Relaxed structures: Lu2O2Te

Biaxial strain was applied to Lu2O2Te in the (10-10) plane. Positive strain is tensile. Indices refer to the conventional cell of the ordered crystal (P-3m1). The atoms and the rest of the lattice relaxed, so that the only stress is the imposed one.

Lu2O2Te (P-3m1), relaxed in HSE06:
{"group": "P-3m1", "cell": {"a": 3.824, "c": 7.086}, "sites": [["Lu", "2d", "1/3", "2/3", 0.6939], ["O", "2d", "1/3", "2/3", 0.3809], ["Te", "1a", 0, 0, 0]]}

Lu2O2Te (P-3m1), relaxed in r2SCAN+D4:
{"group": "P-3m1", "cell": {"a": 3.807, "c": 7.046}, "sites": [["Lu", "2d", "1/3", "2/3", 0.6942], ["O", "2d", "1/3", "2/3", 0.3805], ["Te", "1a", 0, 0, 0]]}

Lu2O2Te (P-3m1), -1% biaxial strain in the (10-10) plane, relaxed in HSE06:
{"group": "C2/m", "cell": {"a": 6.673, "b": 3.786, "c": 7.015, "beta": 90.01}, "sites": [["Lu", "4i", 0.1671, 0.5, 0.6946], ["O", "4i", 0.1652, 0.5, 0.3801], ["Te", "2a", 0, 0, 0]]}

Lu2O2Te (P-3m1), -1% biaxial strain in the (10-10) plane, relaxed in PBEsol:
{"group": "C2/m", "cell": {"a": 6.604, "b": 3.745, "c": 6.954, "beta": 90.03}, "sites": [["Lu", "4i", 0.1671, 0.5, 0.6952], ["O", "4i", 0.165, 0.5, 0.379], ["Te", "2a", 0, 0, 0]]}

Lu2O2Te (P-3m1), -1% biaxial strain in the (10-10) plane, relaxed in r2SCAN:
{"group": "C2/m", "cell": {"a": 6.663, "b": 3.78, "c": 6.993, "beta": 90.0}, "sites": [["Lu", "4i", 0.1671, 0.5, 0.3054], ["O", "4i", 0.1652, 0.5, 0.6201], ["Te", "2a", 0, 0, 0]]}

Lu2O2Te (P-3m1), -1% biaxial strain in the (10-10) plane, relaxed in r2SCAN+D4:
{"group": "C2/m", "cell": {"a": 6.645, "b": 3.769, "c": 6.976, "beta": 90.01}, "sites": [["Lu", "4i", 0.1671, 0.5, 0.6948], ["O", "4i", 0.1651, 0.5, 0.3797], ["Te", "2a", 0, 0, 0]]}

Lu2O2Te (P-3m1), -0.5% biaxial strain in the (10-10) plane, relaxed in HSE06:
{"group": "C2/m", "cell": {"a": 6.648, "b": 3.805, "c": 7.05, "beta": 90.0}, "sites": [["Lu", "4i", 0.1669, 0.5, 0.3058], ["O", "4i", 0.1659, 0.5, 0.6195], ["Te", "2a", 0, 0, 0]]}

Lu2O2Te (P-3m1), -0.5% biaxial strain in the (10-10) plane, relaxed in PBEsol:
{"group": "C2/m", "cell": {"a": 6.578, "b": 3.764, "c": 6.989, "beta": 90.01}, "sites": [["Lu", "4i", 0.1669, 0.5, 0.6949], ["O", "4i", 0.1658, 0.5, 0.3793], ["Te", "2a", 0, 0, 0]]}

Lu2O2Te (P-3m1), -0.5% biaxial strain in the (10-10) plane, relaxed in r2SCAN:
{"group": "C2/m", "cell": {"a": 6.638, "b": 3.799, "c": 7.028, "beta": 90.0}, "sites": [["Lu", "4i", 0.1669, 0.5, 0.3057], ["O", "4i", 0.1659, 0.5, 0.6197], ["Te", "2a", 0, 0, 0]]}

Lu2O2Te (P-3m1), -0.5% biaxial strain in the (10-10) plane, relaxed in r2SCAN+D4:
{"group": "C2/m", "cell": {"a": 6.619, "b": 3.788, "c": 7.011, "beta": 90.0}, "sites": [["Lu", "4i", 0.1669, 0.5, 0.3055], ["O", "4i", 0.1659, 0.5, 0.6199], ["Te", "2a", 0, 0, 0]]}

Lu2O2Te (P-3m1), +0.5% biaxial strain in the (10-10) plane, relaxed in HSE06:
{"group": "C2/m", "cell": {"a": 6.599, "b": 3.843, "c": 7.121, "beta": 90.01}, "sites": [["Lu", "4i", 0.1665, 0.5, 0.6936], ["O", "4i", 0.1674, 0.5, 0.3812], ["Te", "2a", 0, 0, 0]]}

Lu2O2Te (P-3m1), +0.5% biaxial strain in the (10-10) plane, relaxed in PBEsol:
{"group": "C2/m", "cell": {"a": 6.528, "b": 3.802, "c": 7.059, "beta": 90.0}, "sites": [["Lu", "4i", 0.1665, 0.5, 0.3057], ["O", "4i", 0.1675, 0.5, 0.6199], ["Te", "2a", 0, 0, 0]]}

Lu2O2Te (P-3m1), +0.5% biaxial strain in the (10-10) plane, relaxed in r2SCAN:
{"group": "C2/m", "cell": {"a": 6.589, "b": 3.837, "c": 7.099, "beta": 90.01}, "sites": [["Lu", "4i", 0.1665, 0.5, 0.6937], ["O", "4i", 0.1674, 0.5, 0.3811], ["Te", "2a", 0, 0, 0]]}

Lu2O2Te (P-3m1), +0.5% biaxial strain in the (10-10) plane, relaxed in r2SCAN+D4:
{"group": "C2/m", "cell": {"a": 6.57, "b": 3.826, "c": 7.082, "beta": 90.01}, "sites": [["Lu", "4i", 0.1665, 0.5, 0.6939], ["O", "4i", 0.1674, 0.5, 0.3808], ["Te", "2a", 0, 0, 0]]}

Lu2O2Te (P-3m1), +1% biaxial strain in the (10-10) plane, relaxed in HSE06:
{"group": "C2/m", "cell": {"a": 6.576, "b": 3.862, "c": 7.157, "beta": 90.02}, "sites": [["Lu", "4i", 0.1663, 0.5, 0.6933], ["O", "4i", 0.1681, 0.5, 0.3816], ["Te", "2a", 0, 0, 0]]}

Lu2O2Te (P-3m1), +1% biaxial strain in the (10-10) plane, relaxed in PBEsol:
{"group": "C2/m", "cell": {"a": 6.503, "b": 3.821, "c": 7.095, "beta": 90.0}, "sites": [["Lu", "4i", 0.1664, 0.5, 0.694], ["O", "4i", 0.1683, 0.5, 0.3805], ["Te", "2a", 0, 0, 0]]}

Lu2O2Te (P-3m1), +1% biaxial strain in the (10-10) plane, relaxed in r2SCAN:
{"group": "C2/m", "cell": {"a": 6.564, "b": 3.856, "c": 7.134, "beta": 90.03}, "sites": [["Lu", "4i", 0.1664, 0.5, 0.6934], ["O", "4i", 0.1681, 0.5, 0.3815], ["Te", "2a", 0, 0, 0]]}

Lu2O2Te (P-3m1), +1% biaxial strain in the (10-10) plane, relaxed in r2SCAN+D4:
{"group": "C2/m", "cell": {"a": 6.546, "b": 3.845, "c": 7.117, "beta": 90.02}, "sites": [["Lu", "4i", 0.1664, 0.5, 0.6936], ["O", "4i", 0.1682, 0.5, 0.3812], ["Te", "2a", 0, 0, 0]]}

Lu2O2Te (P-3m1), +1% biaxial strain in the (10-10) plane, other dimensions held, relaxed in HSE06:
{"group": "C2/m", "cell": {"a": 6.624, "b": 3.862, "c": 7.157, "beta": 90.0}, "sites": [["Lu", "4i", 0.1664, 0.5, 0.693], ["O", "4i", 0.1675, 0.5, 0.3817], ["Te", "2a", 0, 0, 0]]}

Lu2O2Te (P-3m1), +1% biaxial strain in the (10-10) plane, other dimensions held, relaxed in PBEsol:
{"group": "C2/m", "cell": {"a": 6.553, "b": 3.821, "c": 7.095, "beta": 90.0}, "sites": [["Lu", "4i", 0.1665, 0.5, 0.6937], ["O", "4i", 0.1675, 0.5, 0.3806], ["Te", "2a", 0, 0, 0]]}

Lu2O2Te (P-3m1), +1% biaxial strain in the (10-10) plane, other dimensions held, relaxed in r2SCAN:
{"group": "C2/m", "cell": {"a": 6.613, "b": 3.856, "c": 7.134, "beta": 90.0}, "sites": [["Lu", "4i", 0.1664, 0.5, 0.6931], ["O", "4i", 0.1675, 0.5, 0.3816], ["Te", "2a", 0, 0, 0]]}

Lu2O2Te (P-3m1), +1% biaxial strain in the (10-10) plane, other dimensions held, relaxed in r2SCAN+D4:
{"group": "C2/m", "cell": {"a": 6.595, "b": 3.845, "c": 7.117, "beta": 90.0}, "sites": [["Lu", "4i", 0.1665, 0.5, 0.6933], ["O", "4i", 0.1675, 0.5, 0.3813], ["Te", "2a", 0, 0, 0]]}
